Relaxed point defects in Hf2BN (Cmcm)

Each is one defect in a periodic cell, named by the atoms that it adds and removes. Nearby atoms may have rearranged, and its site needn't be the most stable one. Unless it was free, the lattice is the bulk crystal's, which may come from another functional.

Br in place of one N atom (B18BrHf36N17), relaxed in r2SCAN:
72
Lattice="0 0 9.539 5.0027 -9.2581 0 20.0108 -18.5162 0" pbc="T T T"
N 21.685 -24.228 0.795
Hf 21.721 -22.041 0.795
B 18.326 -19.013 0.795
Hf 16.673 -17.19 0.795
N 13.334 -14.97 0.795
Hf 13.298 -12.783 0.795
Hf 10.005 -12.344 0.795
B 6.687 -9.755 0.795
B 10.005 -9.777 0.795
Hf 5.003 -8.095 0.795
Hf 8.341 -7.932 0.795
Br 5.003 -5.605 0.795
N 20.011 -22.044 2.386
Hf 20.011 -19.861 2.392
Hf 16.685 -19.829 2.396
B 15.008 -18.05 2.389
B 18.33 -18.018 2.403
Hf 15.008 -14.956 2.362
N 11.685 -12.825 2.392
Hf 8.328 -10.571 2.396
B 6.683 -8.76 2.403
N 3.323 -3.567 2.392
Hf 11.863 -15.048 2.543
Hf 3.146 -5.79 2.543
Hf 10.005 -12.812 3.945
N 5.003 -5.721 3.942
N 21.607 -24.238 4.029
Hf 21.685 -22.044 3.979
B 18.341 -18.989 3.983
Hf 16.652 -17.2 3.999
N 13.412 -14.98 4.029
Hf 13.334 -12.786 3.979
B 6.673 -9.731 3.983
B 10.005 -9.748 3.984
Hf 5.003 -7.929 3.975
Hf 8.362 -7.942 3.999
N 20.011 -22.031 5.564
Hf 16.671 -19.867 5.564
Hf 20.011 -19.844 5.564
B 15.008 -18.101 5.564
B 18.338 -18.06 5.564
Hf 11.654 -14.971 5.564
Hf 15.008 -14.919 5.564
N 11.673 -12.804 5.564
Hf 8.342 -10.609 5.564
B 6.676 -8.802 5.564
Hf 3.354 -5.713 5.564
N 3.335 -3.546 5.564
N 21.607 -24.238 7.099
B 18.341 -18.989 7.146
Hf 16.652 -17.2 7.13
N 13.412 -14.98 7.099
B 6.673 -9.731 7.146
B 10.005 -9.748 7.144
Hf 8.362 -7.942 7.13
Hf 21.685 -22.044 7.15
Hf 10.005 -12.812 7.183
Hf 13.334 -12.786 7.15
Hf 5.003 -7.929 7.154
N 5.003 -5.721 7.187
Hf 11.863 -15.048 8.586
Hf 3.146 -5.79 8.586
N 20.011 -22.044 8.743
Hf 20.011 -19.861 8.737
Hf 16.685 -19.829 8.733
B 15.008 -18.05 8.74
B 18.33 -18.018 8.726
N 11.685 -12.825 8.737
Hf 8.328 -10.571 8.733
B 6.683 -8.76 8.726
N 3.323 -3.567 8.737
Hf 15.008 -14.956 8.766
